Relaxed structures: amorphous Zr31Hf28Al25Mg16 oxynitride with 28% N

A learned potential made each cell by melting and quenching, and DFT then relaxed it at 0 K.

A cell of the glass, with its volume free (Al10Hf11Mg6N16O43Zr12), relaxed in r2SCAN+rVV10:
98
Lattice="10.5995 0 0 0 10.5995 0 0 0 10.5995" pbc="T T T"
Zr 5.203 0.818 0.041
Hf 10.378 2.682 0.146
O 7.615 6.786 0.212
N 4.695 7.346 0.228
Al 4.715 5.515 0.403
Hf 1.305 5.934 0.558
N 6.683 9.826 0.584
O 3.091 4.81 0.795
O 3.876 10.051 0.825
Zr 0.237 8.849 1.101
O 2.143 7.776 1.187
O 3.849 2.308 1.287
O 0.356 4.305 1.4
O 10.282 6.917 1.404
O 1.221 1.73 1.509
Mg 7.922 3.301 1.481
O 6.452 1.962 1.586
O 5.878 4.826 1.6
O 9.24 1.784 1.768
Al 7.212 6.044 1.761
Zr 5.231 8.48 1.89
Zr 7.69 0.315 2.073
O 8.455 4.969 2.315
O 9.315 9.667 2.4
Zr 2.96 0.545 2.52
Zr 1.866 3.522 2.722
N 1.359 9.728 2.658
Hf 5.2 3.155 2.926
O 1.594 5.882 2.903
N 6.729 7.365 2.871
O 4.107 7.004 3.043
Zr 0.051 0.725 3.218
Hf 10.127 5.555 3.289
Zr 2.293 7.822 3.32
O 3.956 9.492 3.355
O 4.699 1.339 3.679
Mg 8.31 8.337 3.682
N 6.822 10.202 3.742
O 3.531 3.86 3.814
N 1.819 1.577 3.944
O 0.431 3.846 3.963
O 10.121 7.403 4.132
O 9.04 1.51 4.442
Hf 5.528 6.535 4.42
N 5.958 4.296 4.494
Al 5.085 10.364 4.57
O 9.057 4.804 5.048
O 0.278 10.193 5.213
Mg 9.898 3.071 5.277
O 5.221 8.364 5.342
O 1.852 7.827 5.375
Zr 7.979 0.121 5.494
Al 4.313 4.012 5.584
Al 0.008 8.423 5.562
O 8.565 8.783 5.598
O 7.115 6.532 5.68
O 4.013 5.775 5.789
Zr 1.829 0.93 5.971
N 3.789 0.088 6.11
Hf 7.407 4.524 6.057
Al 2.811 6.83 6.5
N 6.273 0.258 6.597
N 3.177 2.828 6.584
N 0.38 2.416 6.822
O 5.673 3.472 6.985
Hf 4.811 9.231 7.08
O 8.231 2.889 7.219
O 1.608 5.706 7.165
Hf 8.129 7.366 7.2
Zr 4.742 1.634 7.423
N 10.214 7.87 7.392
O 8.964 0.205 7.451
Hf 1.672 3.703 7.627
O 3.515 7.839 7.792
O 1.577 10.524 7.786
Al 9.565 1.882 7.862
N 7.709 5.505 8.022
Al 0.604 6.622 8.295
Mg 7.239 0.005 8.394
O 7.173 8.593 8.491
Zr 10.484 9.811 8.603
Hf 6.918 3.671 8.876
O 4.687 9.978 8.991
O 6.363 1.618 9.075
N 10.232 1.165 9.431
O 3.791 1.716 9.358
Mg 1.837 1.043 9.466
O 0.016 5.492 9.477
O 1.757 7.181 9.495
N 1.687 3.186 9.59
O 4.985 4.188 9.775
Mg 8.785 5.542 9.872
Hf 3.258 8.516 9.915
N 8.453 3.555 10.181
O 9.328 8.942 10.161
O 1.395 9.747 10.19
Al 3.404 3.285 10.317
Al 7.591 8.455 10.267

A cell of the glass, with its volume free (Al10Hf12Mg7N18O45Zr13), relaxed in r2SCAN+rVV10:
105
Lattice="10.8595 0 0 0 10.8595 0 0 0 10.8595" pbc="T T T"
O 6.127 5.643 0.016
O 3.801 2.311 0.138
Al 10.622 4.794 0.159
O 3.28 5.384 0.327
Mg 4.64 6.938 0.439
Zr 0.99 1.326 0.461
O 6.174 1.202 0.641
Hf 4.238 0.353 0.698
O 9.036 5.37 0.688
O 0.337 3.318 0.861
O 0.676 5.998 1.081
Hf 1.661 8.819 1.089
Mg 6.786 9.12 1.164
N 2.196 10.777 1.241
O 10.174 0.269 1.278
Hf 9.881 7.321 1.444
Al 7.727 1.91 1.517
Zr 7.157 5.634 1.749
O 6.78 3.425 2.015
N 7.92 7.618 2.032
N 5.027 9.741 1.951
Hf 2.407 5.503 2.113
O 2.653 7.45 2.343
O 5.274 6.638 2.39
O 0.193 8.61 2.502
O 7.762 0.346 2.604
Mg 4.904 2.874 2.595
Al -0.001 3.188 2.645
O 3.986 1.18 2.679
O 0.832 1.631 2.699
N 9.148 2.53 2.744
Mg 4.245 8.296 3.077
Al 2.297 0.729 3.21
Zr 9.743 0.478 3.325
N 3.806 4.452 3.328
O 9.789 6.505 3.419
Zr 5.776 0.026 3.49
N 1.053 4.422 3.546
N 7.15 5.244 3.994
O 6.018 2.046 4.148
Hf 7.704 3.241 4.077
O 6.514 9.005 4.145
Zr 8.13 7.678 4.206
Al 0.441 8.862 4.245
Zr 5.126 5.82 4.303
N 1.635 10.244 4.317
N 9.488 9.357 4.635
O 2.476 1.852 4.716
Hf 2.635 3.785 4.892
Hf 10.804 5.581 4.889
O 4.07 7.51 4.937
O 0.966 7.385 5.048
O 9.428 1.239 5.233
O 9.386 4.09 5.232
N 4.641 10.684 5.25
O 6.59 7.033 5.682
Hf 5.4 8.859 5.934
Zr 2.679 0.084 6.013
O 4.349 4.749 5.955
O 9.215 6.551 6.122
N 7.173 3.091 6.208
O 7.096 10.758 6.15
Zr 5.728 1.452 6.449
N 1.573 5.012 6.361
Zr 7.489 5.225 6.384
Hf 8.977 10.407 6.388
Zr 2.361 7.168 6.662
Zr 9.141 2.81 6.89
O 3.691 1.66 7
O 3.324 9.094 7.002
O 0.413 2.638 7.182
O 1.022 10.633 7.445
Al 4.463 5.186 7.695
N 5.955 8.913 7.844
O 9.379 1.02 7.874
N 8.794 4.58 8.039
O 6.173 5.398 7.954
N 0.869 7.44 8.036
N 9.238 8.879 7.98
Zr 9.805 6.506 8.083
Zr 1.618 3.927 8.161
Al 0.342 1.197 8.257
N 3.589 6.672 8.265
O 5.969 1.291 8.463
O 3.652 3.883 8.625
Hf 0.201 9.18 8.799
Hf 4.242 8.756 8.931
Mg 3.74 1.722 8.972
Hf 7.424 8.569 9.12
O 1.579 2.057 9.318
O 8.127 6.705 9.324
O 0.469 5.102 9.404
Al 7.231 5.067 9.38
O 3.834 10.638 9.619
O 10.777 0.27 9.784
O 6.512 3.521 9.829
Mg 2.025 6.574 9.769
Al 6.769 1.835 9.909
O 5.747 8.321 10.386
Mg 4.623 4.05 10.473
O 2.997 8.099 10.571
O 7.981 9.84 10.581
Al 9.23 0.152 10.684
O 8.428 1.726 10.665
N 0.025 8.381 10.706

A cell of the glass, with its volume free (Al10Hf10Mg6N16O41Zr12), relaxed in r2SCAN+rVV10:
95
Lattice="10.5186 0 0 0 10.5186 0 0 0 10.5186" pbc="T T T"
N 2.425 1.509 0.025
O 5.602 4.821 0.128
Al 6.646 1.299 0.158
O 6.576 7.429 0.177
O 9.444 8.311 0.273
O 7.734 10.443 0.481
O 9.72 2.059 0.623
Hf 3.31 5.247 0.784
Zr 3.702 10.164 0.754
Hf 9.652 0.102 0.947
Zr 8.491 6.472 1.001
Hf 0.863 7.809 1.063
N 1.246 9.807 1.117
O 1.609 4.196 1.252
O 8.659 4.453 1.269
O 6.372 2.37 1.536
Al 5.697 4.088 1.726
Zr 2.335 2.401 1.849
O 4.006 3.56 1.843
Al 5.791 7.555 1.804
O 2.373 6.724 1.879
N 4.716 8.945 2.123
Mg 9.837 3.167 2.322
N 10.043 6.883 2.324
N 4.894 6.013 2.41
O 3.19 0.553 2.685
N 7.338 7.289 2.834
O 9.81 9.891 3.02
O 8.677 1.622 3.115
O 0.845 2.056 3.21
Mg 1.333 10.256 3.258
O 6.496 4.093 3.383
Hf 6.831 2.114 3.53
Al 0.216 5.954 3.697
Zr 3.376 6.778 3.66
Zr 8.943 8.247 3.803
Zr 4.252 9.764 3.89
O 10.11 4.361 3.973
O 2.488 8.58 4.067
Zr 6.312 5.986 4.187
O 1.849 5.553 4.331
O 5.515 0.856 4.366
O 5.185 7.965 4.713
O 10.31 7.264 4.834
Hf 9.531 0.93 4.879
O 3.152 2.397 4.88
Zr 1.507 3.501 5.031
O 0.805 0.092 5.197
O 8.266 9.715 5.222
O 7.716 2.459 5.315
O 4.474 5.674 5.284
Mg 8.908 4.048 5.489
O 7.852 5.837 5.459
O 10.383 2.591 5.818
Hf 4.435 1.474 6.081
Mg 1.168 7.418 6.164
N 3.629 10.045 6.294
O 5.395 3.29 6.74
Zr 4.64 7.894 6.733
Al 1.767 10.273 6.66
N 2.149 4.113 6.915
Al 7.733 10.042 6.89
O 6.25 0.545 7.05
O 8.803 0.926 7.064
Hf 4.107 4.904 7.122
O 10.229 6.501 7.335
N 2.949 6.921 7.341
O 0.81 8.94 7.318
Hf 7.151 2.431 7.388
N 8.466 3.965 7.581
Zr 7.982 5.919 7.622
Mg 10.269 2.011 7.7
N 5.811 6.136 7.849
O 1.431 1.021 7.911
O 8.09 8.707 8.02
O 3.97 1.614 8.074
O 5.417 8.889 8.233
Zr 0.997 5.319 8.387
Al 4.435 10.404 8.507
Zr 10.014 8.262 8.741
Hf 2.391 2.656 8.876
N 0.37 3.482 9.041
Al 2.796 7.723 9.068
O 3.14 4.547 9.268
N 2.944 9.525 9.313
O 7.412 2.338 9.434
N 8.804 5.878 9.521
O 10.262 10.29 9.461
Al 1.474 0.06 9.705
Al 5.592 6.292 9.675
N 1.168 7.066 9.679
Mg 6.759 9.184 9.733
Hf 8.988 3.719 9.864
N 5.278 0.252 10.139
O 3.988 6.908 10.129

A cell of the glass, with its volume free (Al10Hf12Mg7N18O45Zr13), relaxed in r2SCAN+rVV10:
105
Lattice="10.81 0 0 0 10.81 0 0 0 10.81" pbc="T T T"
Zr 0.188 4.952 0.23
N 4.056 8.452 0.449
Al 10.602 10.198 0.427
O 3.263 5.096 0.479
N 2.979 0.692 0.665
Al 2.191 8.43 0.677
Hf 7.909 10.261 0.749
O 8.151 1.518 0.823
N 5.198 2.881 0.935
O 1.427 3.403 0.88
Zr 8.37 7.299 0.991
Hf 6.916 4.176 1.073
O 8.96 4.16 1.133
O 6.578 6.105 1.472
N 9.649 8.927 1.455
Zr 4.508 10.492 1.544
N 10.771 0.822 1.652
Zr 1.78 1.685 2.008
O 0.833 5.754 2.038
Al 2.453 5.007 2.093
O 6.842 8.884 2.142
Hf 5.149 7.539 2.188
O 1.508 8.717 2.237
Hf 9.237 2.298 2.477
Al 4.567 2.764 2.776
O 7.391 3.105 2.846
O 3.51 6.388 2.77
Mg 10.713 7.392 2.757
O 8.838 6.718 2.916
N 2.823 3.474 3.104
O 4.602 1.019 3.168
N 4.293 9.172 3.182
Zr 10.715 10.34 3.429
N 8.72 0.327 3.489
O 5.828 6.669 3.92
Mg 7.23 9.628 3.938
N 1.568 0.892 3.976
N 10.473 3.204 3.974
Hf 2.536 8.184 4.008
O 5.297 3.744 4.072
Al 7.589 6.645 4.147
O 0.449 8.514 4.423
Al 6.964 3.531 4.491
Al 4.33 10.577 4.591
Zr 4.173 5.532 4.712
Hf 1.608 3.006 4.801
O 7.742 5.047 4.871
O 7.792 8.132 5.109
Al 8.92 0.813 5.226
N 2.393 6.517 5.186
O 5.961 10.357 5.226
O 8.085 2.425 5.355
Hf 9.646 4.529 5.533
O 10.48 0.064 5.605
N 3.072 9.413 5.568
O 3.798 1.116 5.797
O 3.328 3.953 5.868
O 9.737 6.481 5.949
Zr 1.772 0.126 6.02
Mg 0.612 7.45 6.127
O 0.742 4.342 6.295
O 4.843 6.383 6.445
O 8.16 0.14 6.699
O 1.658 2.065 6.746
O 6.074 3.641 6.89
Al 6.453 10.439 6.878
Mg 2.327 5.321 6.963
Hf 8.346 7.743 6.981
Mg 3.719 8.107 7.041
Zr 4.296 2.578 7.08
N 9.146 3.964 7.427
Zr 7.8 2.235 7.459
O 5.98 1.126 7.723
O 10.043 8.47 7.69
O 6.66 8.938 7.767
O 7.605 6.176 7.895
O 2.064 7.195 7.865
Mg 9.938 10.476 7.925
Hf 5.644 5.419 8.022
O 1.226 10.256 7.953
O 9.714 1.588 8.13
Zr 0.342 3.14 8.077
O 4.003 9.748 8.52
N 3.881 4.419 8.565
O 4.768 7.067 8.926
Mg 0.768 8.307 8.924
O 4.011 1.819 9.097
N 1.386 4.682 9.24
Zr 8.48 4.723 9.227
Zr 2.561 0.162 9.398
O 1.517 1.913 9.364
N 7.535 2.697 9.462
Zr 2.988 6.217 9.615
Hf 5.5 8.86 9.626
O 10.059 3.327 9.934
O 6.586 4.999 9.925
Al 9.117 1.716 10.004
N 9.319 10.655 10.023
Hf 5.811 1.771 10.114
Hf 2.871 3.302 10.125
O 9.452 6.223 10.353
O 1.282 9.606 10.449
O 7.335 8.414 10.459
O 1.398 7.112 10.564
N 5.948 10.673 10.782

A cell of the glass, with its volume free (Al10Hf11Mg6N16O43Zr12), relaxed in r2SCAN+rVV10:
98
Lattice="10.5733 0 0 0 10.5733 0 0 0 10.5733" pbc="T T T"
Mg 3.474 3.44 0.03
O 4.075 5.281 0.018
Al 6.612 2.056 0.182
O 3.539 7.928 0.175
Zr 0.107 5.94 0.403
N 1.172 9.727 0.657
O 5.005 2.467 0.785
O 6.214 8.578 0.927
O 3.756 10.511 0.949
O 7.458 0.689 1.006
Al 2.075 0.763 0.975
O 0.687 2.002 1.005
O 6.566 6.109 0.961
O 7.427 3.359 1.346
O 8.904 5.606 1.604
O 1.363 7.106 1.641
O 9.133 9.344 1.581
Mg 2.9 5.695 1.656
Zr 7.91 7.5 1.834
Zr 3.87 8.741 2.083
O 2.967 3.765 2.172
O 0.633 4.79 2.284
Hf 0.59 8.839 2.463
Zr 8.692 0.667 2.719
Zr 4.373 2.51 2.662
O 2.528 1.315 2.771
Hf 1.046 2.883 2.79
O 4.008 6.801 2.906
O 9.609 2.626 3.054
Zr 7.835 4.059 3.222
O 5.577 3.985 3.371
O 9.931 7.387 3.418
O 4.916 9.851 3.445
N 2.387 9.062 3.545
O 0 10.564 3.477
Al 0.159 5.779 3.652
N 7.15 7.296 3.737
Mg 5.472 5.98 3.962
N 7.751 10.221 4.153
N 7.555 2.424 4.374
O 9.327 5.082 4.5
O 4.382 1.811 4.637
Mg 2.883 7.251 4.609
Hf 3.393 0.009 4.702
O 1.08 3.099 4.83
O 1.545 5.809 4.763
Zr 6.244 8.912 4.763
Al 0.149 10.356 5.242
Mg 9.678 3.029 5.284
O 6.648 5.024 5.317
Hf 8.762 7.311 5.272
Al 7.992 0.946 5.42
Zr 5.82 3.042 5.478
O 4.808 7.201 5.596
O 10.284 8.683 5.718
O 9.69 1.06 5.822
O 1.743 0.251 5.941
O 3.981 4.361 5.943
Hf 2.031 4.243 6.129
N 4.796 9.954 6.233
O 2.308 7.997 6.402
N 7.404 8.485 6.518
N 6.993 1.437 6.827
O 8.986 3.645 7.07
Zr 5.588 5.607 7.072
N 9.31 6.646 7.21
Hf 4.029 8.296 7.325
O 5.963 3.657 7.443
Hf 0.615 7.643 7.367
O 1.049 5.431 7.489
O 1.468 2.875 7.689
Zr 6.362 10.295 7.676
Al 7.554 2.886 7.801
Al 9.826 4.992 7.821
Zr 1.478 0.667 8.043
N 4.116 6.442 8.199
Hf 7.931 7.617 8.453
N 0.528 9.326 8.492
O 5.727 8.453 8.711
N 6.849 5.926 8.845
O 3.115 9.714 8.791
N 10.329 1.173 9.102
Mg 2.56 5.678 9.111
O 7.96 9.599 9.289
N 5.775 0.61 9.527
O 7.426 2.998 9.515
O 1.274 7.103 9.452
N 9.761 4.552 9.626
Hf 0.608 2.93 9.684
Al 4.002 0.444 9.838
N 2.579 1.642 9.804
Al 2.046 8.658 9.964
Zr 9.925 10.006 9.999
Hf 5.226 6.842 10.106
O 9.088 7.291 10.246
O 1.699 4.542 10.451
Hf 7.808 4.816 10.474
Al 6.709 9.972 10.563

A cell of the glass, with its volume free (Al10Hf12Mg7N18O45Zr13), relaxed in r2SCAN+rVV10:
105
Lattice="10.9182 0 0 0 10.9182 0 0 0 10.9182" pbc="T T T"
O 5.844 3.669 0.158
Mg 5.073 7.864 0.182
Zr 8.359 10.116 0.167
O 9.509 1.177 0.281
O 0.328 6.049 0.303
O 2.462 1.432 0.525
O 5.954 6.232 0.813
O 2.323 4.374 0.942
Zr 3.854 0.028 1.038
O 1.105 8.751 1.029
O 9.137 8.189 1.122
Zr 4.345 4.873 1.203
Mg 2.001 6.917 1.31
N 8.591 5.465 1.42
Hf 6.084 2.203 1.517
O 10.824 3.186 1.792
Hf 10.363 5.104 2.048
Al 10.645 8.354 2.009
Hf 7.453 6.996 2.111
O 5.827 8.61 2.127
Hf 1.891 2.734 2.226
N 8.107 10.76 2.182
Zr 9.557 1.583 2.283
O 0.621 0.868 2.448
N 5.202 0.57 2.538
N 4.516 3.199 2.47
O 3.557 6.396 2.53
O 7.768 2.808 2.624
O 0.399 6.808 2.749
O 3.056 9.684 2.688
Al 6.405 10.182 2.747
Mg 4.246 8.118 3.227
O 6.762 5.637 3.439
N 10.831 9.222 3.614
Al 4.431 1.72 3.732
O 1.87 4.177 3.694
Al 7.811 4.223 3.766
O 8.335 7.872 3.846
Zr 1.627 10.61 3.761
N 2.62 1.628 3.954
O 9.565 4.514 3.975
Hf 8.889 9.925 4.016
Mg 2.831 5.785 4.297
O 9.53 0.923 4.361
Al 0.403 7.57 4.378
O 6.765 9.93 4.45
O 4.695 7.36 5.081
Mg 5.956 5.888 5.179
N 1.996 7.468 5.155
N 5.336 1.494 5.286
O 6.985 4.019 5.383
O 3.669 9.956 5.448
O 0.181 2.748 5.488
Hf 2.131 3.056 5.484
Al 10.473 4.56 5.583
N 10.397 6.565 5.621
O 1.025 0.1 5.792
Al 10.426 1.17 5.918
O 4.209 4.251 5.866
Al 3.414 8.232 5.887
Al 5.659 3.057 5.977
Hf 8.735 7.575 5.977
O 9.151 9.618 5.956
Zr 5.619 10.547 5.998
O 1.329 4.843 6.175
O 7.197 6.465 6.601
O 9.367 4.244 6.901
Zr 1.093 6.75 7.102
Hf 2.598 10.839 7.111
O 2.586 2.053 7.289
O 2.743 8.683 7.481
N 6.748 9.547 7.487
N 9.749 1.027 7.598
O 5.925 3.122 7.722
O 4.478 0.128 7.801
Zr 7.713 4.504 7.793
Zr 4.231 4.647 7.993
N 9.12 7.965 7.969
Zr 8.787 10.113 7.97
N 2.734 5.996 8.181
O 5.809 5.615 8.543
Zr 6.814 7.534 8.52
O 0.026 5.853 8.674
O 4.863 8.066 8.9
O 1.787 0.12 8.96
Al 3.139 7.621 9.077
Zr 9.699 2.168 9.334
O 1.267 8.003 9.277
Zr 5.629 10.2 9.334
O 7.623 0.375 9.394
Hf 2.296 2.082 9.447
O 8.138 6.124 9.445
Mg 6.432 2.238 9.475
N 8.128 3.395 9.452
N 0.677 3.152 9.576
O 3.414 3.74 9.581
Hf 9.84 7.207 9.733
Hf 1.542 5.052 9.876
N 9.962 9.562 9.872
Hf 0.971 9.667 10.207
N 6.93 8.795 10.318
O 3.808 9.475 10.62
O 3.257 6.68 10.703
N 5.396 0.917 10.776
Mg 7.379 4.896 10.812
